Relaxed structures: Fm-3m LiH(100) on Im-3 IrP3(100)

8 cells of LiH(100) on 1 of IrP3(100), with [010] along [001]; the film is strained by +0.5% and +0.5% in the plane and −0.1% along its normal. The learned potential PET-MAD placed the film on the substrate, for up to three pairs of terminations. DFT then relaxed up to 6 Å on each side of the interface, with the rest of the substrate held and the rest of the film rigid, and the same atoms of each slab alone.

The interface (72 H, 24 Ir, 72 Li and 72 P atoms), relaxed in r2SCAN+rVV10:
240
Lattice="8.0195 0 0 0 8.0195 0 0 0 56" pbc="T T F"
P 8.014 2.872 7.483
P 8.017 5.144 7.478
P 2.932 0 8.145
P 5.08 0.001 8.145
P 4.004 2.99 8.394
P 4.005 5.03 8.397
Ir 1.95 2.015 8.916
Ir 6.06 2.014 8.918
Ir 1.949 6.005 8.916
Ir 6.061 6.006 8.918
P 8.016 6.927 9.748
P 8.017 1.093 9.752
P 1.126 4.01 9.787
P 6.882 4.009 9.787
P 2.884 1.181 10.858
P 5.126 1.181 10.86
P 2.885 6.838 10.859
P 5.126 6.838 10.861
P 1.169 4.01 12.011
P 6.849 4.011 12.01
P 0.001 1.115 12.076
P 0 6.907 12.077
Ir 2.005 2.005 12.88
Ir 6.015 2.005 12.88
Ir 2.005 6.015 12.88
Ir 6.015 6.015 12.88
P 4.01 2.895 13.717
P 4.01 5.125 13.717
P 2.841 0 13.77
P 5.178 0 13.77
P 1.115 2.841 14.885
P 6.904 2.841 14.885
P 1.115 5.178 14.885
P 6.904 5.178 14.885
P 2.841 0 16
P 5.178 0 16
P 4.01 2.895 16.054
P 4.01 5.125 16.054
Ir 2.005 2.005 16.89
Ir 6.015 2.005 16.89
Ir 2.005 6.015 16.89
Ir 6.015 6.015 16.89
P 0 1.115 17.726
P 0 6.904 17.726
P 1.169 4.01 17.78
P 6.851 4.01 17.78
P 2.895 1.169 18.895
P 5.125 1.169 18.895
P 2.895 6.851 18.895
P 5.125 6.851 18.895
P 1.169 4.01 20.01
P 6.851 4.01 20.01
P 0 1.115 20.064
P 0 6.904 20.064
Ir 2.005 2.005 20.9
Ir 6.015 2.005 20.9
Ir 2.005 6.015 20.9
Ir 6.015 6.015 20.9
P 4.01 2.895 21.736
P 4.01 5.125 21.736
P 2.841 0 21.79
P 5.178 0 21.79
P 1.115 2.841 22.905
P 6.904 2.841 22.905
P 1.115 5.178 22.905
P 6.904 5.178 22.905
P 2.841 0 24.02
P 5.178 0 24.02
P 4.01 2.895 24.073
P 4.01 5.125 24.073
Ir 2.005 2.005 24.91
Ir 6.015 2.005 24.91
Ir 2.005 6.015 24.91
Ir 6.015 6.015 24.91
P 8.018 1.114 25.719
P 8.018 6.905 25.719
P 1.167 4.01 25.775
P 6.85 4.01 25.772
P 5.124 1.177 26.947
P 5.125 6.843 26.948
P 2.876 1.179 26.953
P 2.877 6.841 26.953
P 8.014 1.096 28.04
P 1.122 4.01 28.009
P 6.881 4.011 28.003
P 8.013 6.923 28.041
Ir 1.935 2.015 28.911
Ir 6.07 2.017 28.915
Ir 1.935 6.004 28.91
Ir 6.07 6.003 28.915
P 4.001 2.998 29.468
P 4.001 5.022 29.468
P 5.073 0 29.723
P 2.933 0 29.768
P 7.981 2.925 30.315
P 7.982 5.094 30.318
H 1.691 0.013 32.622
Li 3.748 0.011 32.559
H 5.804 0.013 32.585
Li 1.772 2.02 32.571
H 3.761 2.005 32.611
Li 5.745 2.036 32.567
Li 3.759 4.022 32.552
H 5.79 4.022 32.639
Li 1.769 6.024 32.57
H 3.761 6.038 32.611
Li 5.748 6.008 32.568
Li 7.768 0.011 32.704
H 7.769 2.008 32.679
H 1.749 4.022 32.663
H 7.767 6.042 32.692
Li 7.769 4.025 32.771
Li 1.751 0.013 34.607
H 3.749 0.013 34.611
Li 5.742 0.013 34.607
H 7.752 0.015 34.636
H 1.741 2.016 34.622
Li 3.748 2.017 34.588
H 5.756 2.017 34.613
Li 1.765 4.023 34.618
H 3.752 4.022 34.615
Li 5.734 4.022 34.616
H 1.742 6.029 34.622
Li 3.748 6.028 34.588
H 5.755 6.028 34.614
Li 7.758 2.017 34.662
H 7.757 4.022 34.681
Li 7.758 6.029 34.661
H 1.738 0.013 36.619
Li 3.743 0.013 36.605
H 5.747 0.013 36.617
Li 7.752 0.013 36.624
Li 1.747 2.017 36.612
H 3.744 2.017 36.617
Li 5.739 2.018 36.612
H 7.752 2.013 36.629
H 1.743 4.023 36.628
Li 3.744 4.023 36.609
H 5.744 4.022 36.626
Li 7.753 4.023 36.623
Li 1.747 6.028 36.612
H 3.744 6.029 36.617
Li 5.739 6.028 36.612
H 7.752 6.032 36.629
Li 1.738 0.013 38.613
H 3.743 0.013 38.613
Li 5.748 0.013 38.613
H 7.753 0.013 38.613
H 1.738 2.018 38.613
Li 3.743 2.018 38.613
H 5.748 2.018 38.613
Li 7.753 2.018 38.613
Li 1.738 4.023 38.613
H 3.743 4.023 38.613
Li 5.748 4.023 38.613
H 7.753 4.023 38.613
H 1.738 6.028 38.613
Li 3.743 6.028 38.613
H 5.748 6.028 38.613
Li 7.753 6.028 38.613
H 1.738 0.013 40.608
Li 3.743 0.013 40.608
H 5.748 0.013 40.608
Li 7.753 0.013 40.608
Li 1.738 2.018 40.608
H 3.743 2.018 40.608
Li 5.748 2.018 40.608
H 7.753 2.018 40.608
H 1.738 4.023 40.608
Li 3.743 4.023 40.608
H 5.748 4.023 40.608
Li 7.753 4.023 40.608
Li 1.738 6.028 40.608
H 3.743 6.028 40.608
Li 5.748 6.028 40.608
H 7.753 6.028 40.608
Li 1.738 0.013 42.602
H 3.743 0.013 42.602
Li 5.748 0.013 42.602
H 7.753 0.013 42.602
H 1.738 2.018 42.602
Li 3.743 2.018 42.602
H 5.748 2.018 42.602
Li 7.753 2.018 42.602
Li 1.738 4.023 42.602
H 3.743 4.023 42.602
Li 5.748 4.023 42.602
H 7.753 4.023 42.602
H 1.738 6.028 42.602
Li 3.743 6.028 42.602
H 5.748 6.028 42.602
Li 7.753 6.028 42.602
H 1.738 0.013 44.596
Li 3.743 0.013 44.596
H 5.748 0.013 44.596
Li 7.753 0.013 44.596
Li 1.738 2.018 44.596
H 3.743 2.018 44.596
Li 5.748 2.018 44.596
H 7.753 2.018 44.596
H 1.738 4.023 44.596
Li 3.743 4.023 44.596
H 5.748 4.023 44.596
Li 7.753 4.023 44.596
Li 1.738 6.028 44.596
H 3.743 6.028 44.596
Li 5.748 6.028 44.596
H 7.753 6.028 44.596
Li 1.739 0.014 46.575
H 3.746 0.015 46.571
Li 5.749 0.014 46.575
H 7.755 0.015 46.571
H 1.741 2.019 46.571
Li 3.744 2.019 46.575
H 5.751 2.019 46.571
Li 7.754 2.019 46.575
Li 1.739 4.024 46.575
H 3.746 4.024 46.571
Li 5.749 4.024 46.575
H 7.755 4.024 46.571
H 1.741 6.029 46.571
Li 3.744 6.029 46.575
H 5.751 6.029 46.571
Li 7.754 6.029 46.575
Li 3.746 0.013 48.492
Li 7.756 0.013 48.492
Li 1.742 2.018 48.492
Li 5.751 2.018 48.492
Li 3.746 4.023 48.492
Li 7.756 4.023 48.492
Li 1.742 6.027 48.492
Li 5.751 6.027 48.492
H 1.742 0.013 48.556
H 5.752 0.013 48.556
H 3.747 2.018 48.556
H 7.757 2.018 48.556
H 1.742 4.023 48.556
H 5.752 4.023 48.556
H 3.747 6.028 48.556
H 7.757 6.028 48.556

The strained slab of Fm-3m LiH(100) alone (72 H and 72 Li atoms), relaxed in r2SCAN+rVV10:
144
Lattice="8.0195 0 0 0 8.0195 0 0 0 30.24" pbc="T T F"
H 1.725 0.015 7.162
Li 3.73 0.015 7.212
H 5.735 0.015 7.162
Li 7.74 0.015 7.213
Li 1.725 2.019 7.211
H 3.73 2.019 7.161
Li 5.736 2.019 7.212
H 7.739 2.019 7.162
H 1.725 4.025 7.162
Li 3.731 4.024 7.211
H 5.735 4.025 7.161
Li 7.739 4.025 7.212
Li 1.725 6.03 7.212
H 3.73 6.03 7.161
Li 5.735 6.03 7.212
H 7.739 6.029 7.162
Li 5.733 0.015 9.15
Li 3.728 2.019 9.149
Li 7.738 2.021 9.15
Li 1.723 4.024 9.15
Li 5.732 4.024 9.15
Li 3.729 6.03 9.149
Li 1.722 0.015 9.15
H 3.729 0.015 9.155
H 7.739 0.015 9.156
H 1.724 2.02 9.155
H 5.734 2.02 9.155
H 3.729 4.025 9.155
H 7.739 4.025 9.156
H 1.724 6.03 9.155
H 5.734 6.03 9.156
Li 7.739 6.029 9.151
H 1.723 0.015 11.136
Li 3.727 0.015 11.135
H 5.733 0.015 11.136
Li 7.736 0.015 11.134
Li 1.722 2.019 11.135
H 3.728 2.019 11.136
Li 5.732 2.02 11.135
H 7.738 2.02 11.136
H 1.723 4.024 11.136
Li 3.727 4.024 11.135
H 5.732 4.025 11.136
Li 7.737 4.025 11.135
Li 1.724 6.029 11.135
H 3.728 6.029 11.136
Li 5.732 6.029 11.135
H 7.737 6.029 11.136
Li 1.721 0.014 13.113
H 3.726 0.014 13.113
Li 5.731 0.014 13.113
H 7.736 0.014 13.113
H 1.721 2.019 13.113
Li 3.726 2.019 13.113
H 5.731 2.019 13.113
Li 7.736 2.019 13.113
Li 1.721 4.024 13.113
H 3.726 4.024 13.113
Li 5.731 4.024 13.113
H 7.736 4.024 13.113
H 1.721 6.029 13.113
Li 3.726 6.029 13.113
H 5.731 6.029 13.113
Li 7.736 6.029 13.113
H 1.721 0.014 15.107
Li 3.726 0.014 15.107
H 5.731 0.014 15.107
Li 7.736 0.014 15.107
Li 1.721 2.019 15.107
H 3.726 2.019 15.107
Li 5.731 2.019 15.107
H 7.736 2.019 15.107
H 1.721 4.024 15.107
Li 3.726 4.024 15.107
H 5.731 4.024 15.107
Li 7.736 4.024 15.107
Li 1.721 6.029 15.107
H 3.726 6.029 15.107
Li 5.731 6.029 15.107
H 7.736 6.029 15.107
Li 1.721 0.014 17.102
H 3.726 0.014 17.102
Li 5.731 0.014 17.102
H 7.736 0.014 17.102
H 1.721 2.019 17.102
Li 3.726 2.019 17.102
H 5.731 2.019 17.102
Li 7.736 2.019 17.102
Li 1.721 4.024 17.102
H 3.726 4.024 17.102
Li 5.731 4.024 17.102
H 7.736 4.024 17.102
H 1.721 6.029 17.102
Li 3.726 6.029 17.102
H 5.731 6.029 17.102
Li 7.736 6.029 17.102
H 1.721 0.014 19.096
Li 3.726 0.014 19.096
H 5.731 0.014 19.096
Li 7.736 0.014 19.096
Li 1.721 2.019 19.096
H 3.726 2.019 19.096
Li 5.731 2.019 19.096
H 7.736 2.019 19.096
H 1.721 4.024 19.096
Li 3.726 4.024 19.096
H 5.731 4.024 19.096
Li 7.736 4.024 19.096
Li 1.721 6.029 19.096
H 3.726 6.029 19.096
Li 5.731 6.029 19.096
H 7.736 6.029 19.096
Li 1.722 0.015 21.074
H 3.729 0.016 21.071
Li 5.732 0.015 21.074
H 7.738 0.016 21.071
H 1.724 2.021 21.071
Li 3.727 2.02 21.074
H 5.734 2.021 21.071
Li 7.737 2.02 21.074
Li 1.722 4.025 21.074
H 3.729 4.025 21.071
Li 5.732 4.025 21.074
H 7.738 4.025 21.071
H 1.724 6.03 21.071
Li 3.727 6.03 21.074
H 5.734 6.03 21.071
Li 7.737 6.03 21.074
Li 3.729 0.014 22.991
Li 7.739 0.014 22.991
Li 1.725 2.019 22.991
Li 5.734 2.019 22.991
Li 3.729 4.024 22.991
Li 7.739 4.024 22.991
Li 1.725 6.029 22.991
Li 5.734 6.029 22.991
H 1.725 0.015 23.055
H 5.735 0.015 23.055
H 3.73 2.02 23.055
H 7.74 2.02 23.055
H 1.725 4.024 23.055
H 5.735 4.024 23.055
H 3.73 6.029 23.055
H 7.74 6.029 23.055
